Relaxed structures: I4/mmm Ba2ZnN2(110) on P42/mnm MgF2(101)

2 cells of Ba2ZnN2(110) on 3 of MgF2(101), with [1-1-1] along [1-1-1]; the film is strained by +3.0% and −3.0% in the plane and +0.2% along its normal. The learned potential PET-MAD placed the film on the substrate, for up to three pairs of terminations. DFT then relaxed up to 6 Å on each side of the interface, with the rest of the substrate held and the rest of the film rigid, and the same atoms of each slab alone.

The interface (32 Ba, 96 F, 48 Mg, 32 N and 16 Zn atoms), relaxed in r2SCAN+rVV10:
224
Lattice="4.5863 5.495 0 -9.1727 5.495 0 0 0 56" pbc="T T F"
F -3.678 2.258 6.903
F 0.908 2.258 6.903
F -7.792 5.004 6.901
F -3.205 5.004 6.901
F 1.381 5.004 6.901
F -3.678 7.753 6.903
Mg 0.13 0.723 7.69
Mg -2.424 3.471 7.689
Mg 2.162 3.471 7.689
Mg -4.457 6.218 7.69
Mg 0.13 6.218 7.69
Mg -2.424 8.966 7.689
F -1.399 1.837 8.356
F -5.483 4.585 8.358
F -0.896 4.585 8.358
F 3.69 4.585 8.358
F -5.986 7.332 8.356
F -1.399 7.332 8.356
F -3.196 3.345 9.48
F 1.39 3.345 9.48
F -8.271 6.093 9.48
F -3.684 6.093 9.48
F 0.902 6.093 9.48
F -3.196 8.84 9.48
Mg -2.273 1.75 10.19
Mg -4.607 4.497 10.191
Mg -0.021 4.497 10.191
Mg -6.859 7.245 10.19
Mg -2.273 7.245 10.19
Mg -4.607 9.992 10.191
F -0.897 2.903 10.955
F -5.982 5.651 10.955
F -1.395 5.651 10.955
F 3.191 5.651 10.955
F -5.484 8.398 10.955
F -0.897 8.398 10.955
F 1.388 1.682 11.966
F -3.681 4.429 11.966
F 0.905 4.429 11.966
F -3.198 7.177 11.966
F 1.388 7.177 11.966
F -3.682 9.924 11.966
Mg -4.586 2.84 12.73
Mg 0 2.84 12.73
Mg -6.88 5.588 12.73
Mg -2.293 5.588 12.73
Mg 2.293 5.588 12.73
Mg -4.586 8.335 12.73
F -0.905 1.252 13.495
F -5.975 3.999 13.495
F -1.388 3.999 13.495
F 3.198 3.999 13.495
F -5.491 6.747 13.495
F -0.905 6.747 13.495
F -3.681 2.762 14.492
F 0.905 2.762 14.492
F -7.784 5.51 14.492
F -3.198 5.51 14.492
F 1.388 5.51 14.492
F -3.681 8.257 14.492
Mg 0 1.173 15.256
Mg -2.293 3.921 15.256
Mg 2.293 3.921 15.256
Mg -4.586 6.668 15.256
Mg 0 6.668 15.256
Mg -2.293 9.416 15.256
F -1.388 2.332 16.021
F -5.491 5.08 16.021
F -0.905 5.08 16.021
F 3.682 5.08 16.021
F -5.975 7.827 16.021
F -1.388 7.827 16.021
F 0.905 1.095 17.018
F -3.198 3.842 17.018
F 1.388 3.842 17.018
F -3.682 6.59 17.018
F 0.905 6.59 17.018
F -3.198 9.338 17.018
Mg -2.293 2.254 17.783
Mg -4.586 5.001 17.783
Mg 0 5.001 17.783
Mg -6.88 7.749 17.783
Mg -2.293 7.749 17.783
Mg -4.586 10.496 17.783
F -5.491 3.413 18.547
F -0.905 3.413 18.547
F -5.975 6.16 18.547
F -1.388 6.16 18.547
F 3.198 6.16 18.547
F -5.491 8.908 18.547
F -3.198 2.175 19.544
F 1.388 2.175 19.544
F -3.681 4.923 19.544
F 0.905 4.923 19.544
F -3.198 7.67 19.544
F -3.682 10.418 19.544
Mg -4.586 3.334 20.309
Mg 0 3.334 20.309
Mg -6.88 6.082 20.309
Mg -2.293 6.082 20.309
Mg 2.293 6.082 20.309
Mg -4.586 8.829 20.309
F -0.881 1.72 21.039
F 3.177 4.481 21.039
F -5.97 4.486 21.123
F -1.401 4.486 21.078
F -5.461 7.228 21.095
F -0.909 7.246 21.08
F 0.908 3.235 22.054
F -3.706 3.292 22.102
F -7.747 5.984 22.113
F -3.178 6.029 22.099
F 1.364 6.023 22.066
F -3.685 8.782 22.123
Mg 0.016 1.636 22.786
Mg 2.258 4.41 22.774
Mg -2.318 4.447 22.859
Mg -4.519 7.167 22.907
Mg -0.041 7.216 22.868
Mg -6.855 4.383 22.973
F -1.36 2.841 23.484
F 3.665 5.541 23.483
F -5.963 8.324 23.531
F -0.883 5.573 23.573
F -5.475 5.609 23.696
F -1.437 8.278 23.709
F 0.835 1.55 24.599
F 1.4 4.292 24.579
F 0.973 7.094 24.592
F -3.139 4.364 24.709
F -3.701 7.098 24.821
F -3.2 9.849 24.828
Mg -2.123 2.708 25.24
Mg -6.856 8.132 25.213
Mg 4.39 5.383 25.257
Mg 0.032 5.474 25.282
Mg -4.672 5.526 25.537
Mg -2.292 8.159 25.886
F -1.392 1.148 26.002
F -0.87 3.937 26.048
F -5.336 3.871 26.119
F -5.664 9.385 26.108
F -6.184 6.661 26.209
F -1.037 6.626 26.315
N -2.727 8.322 27.945
Zn -3.707 6.877 28.375
Ba -4.589 2.88 28.528
Ba -7.365 5.297 28.468
Zn -1.429 1.285 28.64
Ba 2.619 3.355 28.647
Ba -0.851 4.731 28.639
N 1.56 5.846 28.745
N 0.165 2.205 28.788
N -4.699 5.457 28.829
N -6.351 8.648 31.419
Zn -4.769 9.544 31.435
Ba 0.401 2.099 31.518
N -4.228 3.009 31.541
Zn -2.636 3.915 31.47
N -7.741 4.884 31.465
N -1.093 4.881 31.466
Ba -5.333 5.829 31.483
Ba 1.381 5.871 31.521
Ba -2.023 7.639 31.564
Zn -1.366 1.252 34.433
N 0.191 2.19 34.431
Ba -4.281 3.132 34.432
Ba 2.598 3.132 34.432
Ba -7.622 4.861 34.432
Ba -0.743 4.861 34.432
N -5.221 5.821 34.433
N 1.659 5.821 34.433
Zn -3.659 6.747 34.433
N -2.103 7.685 34.431
Ba 0.404 2.113 37.37
N -4.074 3.073 37.371
Zn -2.513 4 37.371
N -7.836 4.938 37.369
N -0.956 4.938 37.369
Ba -5.428 5.88 37.371
Ba 1.452 5.88 37.371
Ba -1.889 7.608 37.37
N -6.367 8.568 37.371
Zn -4.806 9.495 37.371
Zn -1.366 1.252 40.31
N 0.191 2.19 40.308
Ba -4.281 3.132 40.309
Ba 2.598 3.132 40.309
Ba -7.622 4.861 40.309
Ba -0.743 4.861 40.309
N -5.221 5.821 40.31
N 1.659 5.821 40.31
Zn -3.659 6.747 40.31
N -2.103 7.685 40.308
Ba 0.404 2.113 43.247
N -4.074 3.073 43.248
Zn -2.513 4 43.248
N -7.836 4.938 43.246
N -0.956 4.938 43.246
Ba -5.428 5.88 43.248
Ba 1.452 5.88 43.248
Ba -1.889 7.608 43.247
N -6.367 8.568 43.248
Zn -4.806 9.495 43.248
Ba -4.261 3.125 46.169
Ba -7.644 4.872 46.17
Ba -0.765 4.872 46.17
Ba -6.554 8.62 46.169
Zn -1.368 1.253 46.251
N 0.201 2.167 46.259
N -5.236 5.841 46.263
N 1.644 5.841 46.263
Zn -3.661 6.748 46.251
N -2.092 7.662 46.259
N -4.064 3.053 48.943
N -7.852 4.948 48.943
N -0.972 4.948 48.943
N -6.357 8.548 48.943
Ba 0.467 2.158 49.081
Zn -2.516 3.998 49.071
Ba -5.494 5.837 49.082
Ba 1.385 5.837 49.082
Ba -1.827 7.653 49.081
Zn -4.809 9.493 49.071

The strained slab of I4/mmm Ba2ZnN2(110) alone (32 Ba, 32 N and 16 Zn atoms), relaxed in r2SCAN+rVV10:
80
Lattice="4.5863 5.495 0 -9.1727 5.495 0 0 0 33.6" pbc="T T F"
Ba -4.332 3.079 6.548
Ba 2.547 3.078 6.548
Ba -7.58 4.891 6.549
Ba -0.7 4.891 6.548
Zn -1.37 1.238 6.571
Zn -3.663 6.733 6.571
N 0.212 2.136 6.693
N -5.246 5.835 6.694
N 1.634 5.836 6.693
N -2.081 7.631 6.693
N -4.11 3.122 9.382
Zn -2.516 3.987 9.398
N -7.8 4.852 9.382
N -0.921 4.852 9.382
N -6.403 8.617 9.382
Zn -4.809 9.482 9.399
Ba 0.368 2.115 9.461
Ba -5.399 5.858 9.46
Ba 1.481 5.858 9.461
Ba -1.925 7.61 9.461
Zn -1.367 1.239 12.396
N 0.19 2.176 12.394
Ba -4.282 3.119 12.396
Ba 2.597 3.119 12.396
Ba -7.623 4.847 12.395
Ba -0.744 4.847 12.395
N -5.222 5.807 12.396
N 1.658 5.807 12.396
Zn -3.66 6.734 12.396
N -2.103 7.671 12.394
Ba 0.403 2.1 15.334
N -4.075 3.06 15.335
Zn -2.513 3.986 15.335
N -7.836 4.924 15.333
N -0.957 4.924 15.333
Ba -5.429 5.866 15.334
Ba 1.451 5.866 15.334
Ba -1.89 7.595 15.334
N -6.368 8.555 15.335
Zn -4.806 9.481 15.335
Zn -1.367 1.239 18.273
N 0.19 2.176 18.271
Ba -4.282 3.119 18.273
Ba 2.597 3.119 18.273
Ba -7.623 4.847 18.273
Ba -0.744 4.847 18.273
N -5.222 5.807 18.273
N 1.658 5.807 18.273
Zn -3.66 6.734 18.273
N -2.103 7.671 18.271
Ba 0.403 2.1 21.211
N -4.075 3.06 21.212
Zn -2.513 3.986 21.212
N -7.836 4.924 21.21
N -0.957 4.924 21.21
Ba -5.429 5.866 21.211
Ba 1.451 5.866 21.211
Ba -1.89 7.595 21.211
N -6.368 8.555 21.212
Zn -4.806 9.481 21.212
Ba -4.261 3.111 24.133
Ba -7.645 4.858 24.134
Ba -0.766 4.858 24.134
Ba -6.555 8.606 24.133
Zn -1.369 1.239 24.215
N 0.2 2.153 24.223
N -5.236 5.827 24.226
N 1.643 5.827 24.226
Zn -3.662 6.734 24.215
N -2.093 7.648 24.223
N -4.065 3.039 26.907
N -7.853 4.935 26.907
N -0.973 4.935 26.907
N -6.358 8.534 26.907
Ba 0.466 2.145 27.044
Zn -2.516 3.985 27.035
Ba -5.495 5.823 27.045
Ba 1.384 5.823 27.045
Ba -1.827 7.64 27.044
Zn -4.81 9.479 27.035
